Relaxed structures: P63/mmc Mo2GaC(0001) on C2/m MnPS3(001)

4 cells of Mo2GaC(0001) on 1 of MnPS3(001), with [2-1-10] along [1-10]; the film is strained by −1.1% and −1.1% in the plane and +1.4% along its normal. The learned potential PET-MAD placed the film on the substrate, for up to three pairs of terminations. DFT then relaxed up to 6 Å on each side of the interface, with the rest of the substrate held and the rest of the film rigid, and the same atoms of each slab alone.

The interface (8 C, 8 Ga, 6 Mn, 16 Mo, 6 P and 18 S atoms), relaxed in r2SCAN+rVV10:
62
Lattice="3.0137 -5.2192 0 6.0274 0 0 0 0 43.2" pbc="T T F"
S 3.032 -3.523 6.806
S 6.046 -1.696 6.806
S 3.108 0 6.814
P 5.069 0 7.326
Mn 5.066 -3.475 8.423
Mn 2.052 -1.744 8.423
P 5.063 0 9.52
S 7.1 -3.523 10.04
S 4.086 -1.696 10.04
S 0.997 0 10.032
S 5.019 -3.523 13.303
S 2.006 -1.696 13.303
S 5.095 0 13.311
P 1.029 0 13.823
Mn 7.054 -3.475 14.92
Mn 4.04 -1.744 14.92
P 1.023 0 16.017
S 3.06 -3.523 16.537
S 6.074 -1.696 16.537
S 2.985 0 16.529
S 4.026 -5.006 19.824
S 6.929 -3.461 19.835
S 3.823 -1.534 19.952
P 5.91 -5.033 20.707
Mn 5.96 -1.546 21.073
Mn 2.912 -3.375 21.32
S 1.554 -1.884 22.852
S 5.174 -0.035 23.022
P 3.011 -0.302 23.226
S 4.34 -3.136 23.46
Mo 2.769 -4.102 25.145
Mo 5.777 -4.098 25.138
Mo 4.275 -1.358 25.068
Mo 1.296 -1.52 25.262
C 4.273 -3.179 26.329
C 7.303 -3.269 26.38
C 2.803 -0.596 26.377
C 5.799 -0.607 26.352
Mo 4.292 -4.919 27.521
Mo 2.809 -2.354 27.543
Mo 7.31 -4.969 27.609
Mo 5.774 -2.36 27.559
Ga 2.782 -4.081 29.673
Ga 5.796 -4.081 29.673
Ga 1.275 -1.471 29.673
Ga 4.289 -1.471 29.673
Mo 4.292 -4.951 31.79
Mo 7.306 -4.951 31.79
Mo 2.785 -2.341 31.79
Mo 5.799 -2.341 31.79
C 4.29 -3.209 32.994
C 7.304 -3.209 32.994
C 2.783 -0.6 32.994
C 5.797 -0.6 32.994
Mo 2.787 -4.078 34.177
Mo 5.801 -4.078 34.177
Mo 1.28 -1.469 34.177
Mo 4.294 -1.469 34.177
Ga 4.29 -4.941 36.281
Ga 7.304 -4.941 36.281
Ga 2.783 -2.332 36.281
Ga 5.797 -2.332 36.281

The strained slab of P63/mmc Mo2GaC(0001) alone (8 C, 8 Ga and 16 Mo atoms), relaxed in r2SCAN+rVV10:
32
Lattice="3.0137 -5.2192 0 6.0274 0 0 0 0 25.6" pbc="T T F"
Mo 2.657 -4.022 7.303
Mo 5.671 -4.022 7.303
Mo 1.151 -1.413 7.303
Mo 4.164 -1.413 7.303
C 4.168 -3.154 8.424
C 7.182 -3.154 8.424
C 2.661 -0.545 8.424
C 5.675 -0.545 8.424
Mo 4.174 -4.897 9.637
Mo 7.188 -4.897 9.637
Mo 2.667 -2.288 9.637
Mo 5.681 -2.288 9.637
Ga 2.654 -4.021 11.738
Ga 5.668 -4.021 11.738
Ga 1.147 -1.412 11.738
Ga 4.161 -1.412 11.738
Mo 4.165 -4.891 13.854
Mo 7.178 -4.891 13.854
Mo 2.658 -2.282 13.854
Mo 5.671 -2.282 13.854
C 4.163 -3.15 15.058
C 7.176 -3.15 15.058
C 2.656 -0.54 15.058
C 5.669 -0.54 15.058
Mo 2.659 -4.019 16.242
Mo 5.673 -4.019 16.242
Mo 1.153 -1.409 16.242
Mo 4.166 -1.409 16.242
Ga 4.162 -4.882 18.345
Ga 7.176 -4.882 18.345
Ga 2.655 -2.272 18.345
Ga 5.669 -2.272 18.345
